Relaxed structures: Fm-3m Co(100) on Fm-3m CaS(100)

5 cells of Co(100) on 2 of CaS(100), with [031] along [001]; the film is strained by +2.6% and +2.6% in the plane and −2.9% along its normal. The learned potential PET-MAD placed the film on the substrate, for up to three pairs of terminations. DFT then relaxed up to 6 Å on each side of the interface, with the rest of the substrate held and the rest of the film rigid, and the same atoms of each slab alone.

The interface (Ca14Co35S14), relaxed in r2SCAN+rVV10:
63
Lattice="4.0193 4.0193 0 -4.0193 4.0193 0 0 0 43.2" pbc="T T F"
S -2.006 2.008 6.811
S -2.006 6.027 6.811
Ca -4.016 4.017 6.892
Ca 0.003 4.017 6.892
Ca -2.007 2.009 9.651
S -4.019 4.019 9.685
S 0 4.019 9.685
Ca -2.007 6.028 9.651
Ca 0 0 12.508
S -2.01 2.01 12.508
S 2.01 2.01 12.508
Ca 0 4.019 12.508
S 0 0 15.35
Ca -2.01 2.01 15.35
Ca 2.01 2.01 15.35
S 0 4.019 15.35
Ca 0 0 18.192
S -2.01 2.01 18.192
S 2.01 2.01 18.192
Ca 0 4.019 18.192
Ca 2 2.013 21
S -0.01 4.024 20.993
S 4.009 4.022 20.993
Ca 2.001 6.033 21.019
S 2.001 2.012 23.737
Ca -0.004 4.022 23.775
Ca 4.011 4.021 23.775
S 2.006 6.031 24.08
Co 1.99 2.021 26.13
Co -0.481 2.811 26.378
Co -2.817 3.576 26.384
Co 2.774 4.494 26.373
Co 0.437 5.259 26.38
Co 0.411 1.222 27.953
Co 1.186 3.6 27.952
Co -1.227 4.467 27.955
Co -0.456 6.848 27.953
Co 1.989 6.042 28.068
Co 1.988 2.024 29.668
Co -0.408 2.837 29.669
Co -2.843 3.646 29.668
Co 2.801 4.421 29.669
Co 0.367 5.231 29.668
Co 0.381 1.22 31.349
Co 1.185 3.632 31.349
Co -1.227 4.436 31.349
Co 1.989 6.043 31.349
Co -0.423 6.847 31.349
Co 1.989 2.024 33.049
Co -0.423 2.828 33.049
Co -2.834 3.632 33.049
Co 2.792 4.436 33.049
Co 0.381 5.24 33.049
Co 0.381 1.22 34.749
Co 1.185 3.632 34.749
Co -1.227 4.436 34.749
Co 1.989 6.043 34.749
Co -0.423 6.847 34.749
Co 1.989 2.024 36.449
Co -0.423 2.828 36.449
Co -2.834 3.632 36.449
Co 2.792 4.436 36.449
Co 0.381 5.24 36.449

The strained slab of Fm-3m Co(100) alone (Co35), relaxed in r2SCAN+rVV10:
35
Lattice="4.0193 4.0193 0 -4.0193 4.0193 0 0 0 24" pbc="T T F"
Co 1.985 2.027 6.963
Co -0.427 2.831 6.963
Co -2.838 3.635 6.963
Co 2.789 4.439 6.963
Co 0.377 5.242 6.963
Co 0.377 1.223 8.609
Co 1.181 3.635 8.609
Co -1.23 4.439 8.609
Co 1.985 6.046 8.609
Co -0.427 6.85 8.609
Co 1.985 2.027 10.307
Co -0.427 2.831 10.307
Co -2.838 3.635 10.307
Co 2.789 4.439 10.307
Co 0.377 5.242 10.307
Co 0.377 1.223 12
Co 1.181 3.635 12
Co -1.23 4.439 12
Co 1.985 6.046 12
Co -0.427 6.85 12
Co 1.985 2.027 13.7
Co -0.427 2.831 13.7
Co -2.838 3.635 13.7
Co 2.789 4.439 13.7
Co 0.377 5.242 13.7
Co 0.377 1.223 15.4
Co 1.181 3.635 15.4
Co -1.23 4.439 15.4
Co 1.985 6.046 15.4
Co -0.427 6.85 15.4
Co 1.985 2.027 17.1
Co -0.427 2.831 17.1
Co -2.838 3.635 17.1
Co 2.789 4.439 17.1
Co 0.377 5.242 17.1
